Relaxed structures: R-3m CdCl2(0001) on P63/mmc WS2(0001)

3 cells of CdCl2(0001) on 4 of WS2(0001), with [1-100] along [11-20]; the film is strained by −4.8% and −4.8% in the plane and +5.1% along its normal. The learned potential PET-MAD placed the film on the substrate, for up to three pairs of terminations. DFT then relaxed up to 6 Å on each side of the interface, with the rest of the substrate held and the rest of the film rigid, and the same atoms of each slab alone.

The interface (12 Cd, 24 Cl, 32 S and 16 W atoms), relaxed in r2SCAN+rVV10:
84
Lattice="6.3348 0 0 -3.1674 5.4861 0 0 0 60.48" pbc="T T F"
S 1.585 0.913 7.078
S 4.752 0.913 7.078
S 0.001 3.656 7.078
S 3.169 3.656 7.078
W -0.001 1.827 8.639
W 3.167 1.827 8.639
W -1.584 4.57 8.639
W 1.583 4.57 8.639
S 1.584 0.914 10.201
S 4.751 0.914 10.201
S 0 3.657 10.201
S 3.168 3.657 10.201
S 0 1.829 13.254
S 3.167 1.829 13.254
S -1.584 4.572 13.254
S 1.584 4.572 13.254
W 1.584 0.914 14.816
W 4.751 0.914 14.816
W 0 3.657 14.816
W 3.167 3.657 14.816
S 0 1.829 16.378
S 3.167 1.829 16.378
S -1.584 4.572 16.378
S 1.584 4.572 16.378
S 1.584 0.914 19.464
S 4.751 0.914 19.464
S 0 3.657 19.464
S 3.167 3.657 19.464
W 0 1.829 21.026
W 3.167 1.829 21.026
W -1.584 4.572 21.026
W 1.584 4.572 21.026
S 1.584 0.914 22.588
S 4.751 0.914 22.588
S 0 3.657 22.588
S 3.167 3.657 22.588
S 0.001 1.829 25.651
S 3.167 1.833 25.651
S -1.584 4.575 25.652
S 1.58 4.573 25.651
W 1.586 0.916 27.215
W 4.751 0.917 27.212
W -0.003 3.658 27.215
W 3.166 3.663 27.214
S 0.002 1.825 28.775
S 3.171 1.837 28.773
S -1.584 4.575 28.782
S 1.576 4.574 28.774
Cl 2.625 1.017 32.072
Cl -0.537 2.861 32.067
Cl 2.642 4.685 32.069
Cd 0.519 1.027 33.602
Cd 3.689 2.855 33.594
Cd 0.521 4.682 33.597
Cl 4.742 1.026 35.125
Cl 1.578 2.856 35.126
Cl -1.591 4.681 35.13
Cl 0.519 1.03 38.141
Cl 3.687 2.858 38.141
Cl 0.519 4.687 38.141
Cd 4.742 1.031 39.677
Cd 1.575 2.86 39.677
Cd -1.593 4.688 39.677
Cl 2.632 1.032 41.212
Cl -0.536 2.861 41.212
Cl 2.632 4.69 41.212
Cl 4.742 1.03 44.228
Cl 1.575 2.858 44.228
Cl -1.592 4.687 44.228
Cd 2.63 1.031 45.763
Cd -0.537 2.86 45.763
Cd 2.63 4.688 45.763
Cl 0.52 1.032 47.298
Cl 3.688 2.861 47.298
Cl 0.52 4.69 47.298
Cl 2.625 1.025 50.347
Cl -0.542 2.854 50.347
Cl 2.625 4.682 50.347
Cd 0.516 1.029 51.876
Cd 3.683 2.857 51.876
Cd 0.516 4.686 51.876
Cl 4.739 1.029 53.413
Cl 1.572 2.857 53.413
Cl -1.595 4.686 53.413

The strained slab of R-3m CdCl2(0001) alone (12 Cd and 24 Cl atoms), relaxed in r2SCAN+rVV10:
36
Lattice="6.3348 0 0 -3.1674 5.4861 0 0 0 34.56" pbc="T T F"
Cl 2.628 1.031 6.592
Cl -0.539 2.859 6.592
Cl 2.628 4.688 6.592
Cd 0.518 1.032 8.132
Cd 3.686 2.861 8.132
Cd 0.518 4.69 8.132
Cl 4.742 1.034 9.662
Cl 1.575 2.863 9.662
Cl -1.592 4.691 9.662
Cl 0.518 1.034 12.696
Cl 3.686 2.862 12.696
Cl 0.518 4.691 12.696
Cd 4.741 1.035 14.231
Cd 1.574 2.864 14.231
Cd -1.594 4.692 14.231
Cl 2.631 1.036 15.766
Cl -0.537 2.865 15.766
Cl 2.631 4.694 15.766
Cl 4.742 1.034 18.782
Cl 1.574 2.862 18.782
Cl -1.593 4.691 18.782
Cd 2.63 1.035 20.317
Cd -0.538 2.864 20.317
Cd 2.63 4.692 20.317
Cl 0.519 1.036 21.852
Cl 3.687 2.865 21.852
Cl 0.519 4.694 21.852
Cl 2.624 1.029 24.901
Cl -0.543 2.858 24.901
Cl 2.624 4.686 24.901
Cd 0.515 1.033 26.43
Cd 3.683 2.861 26.43
Cd 0.515 4.69 26.43
Cl 4.739 1.033 27.968
Cl 1.571 2.861 27.968
Cl -1.596 4.69 27.968
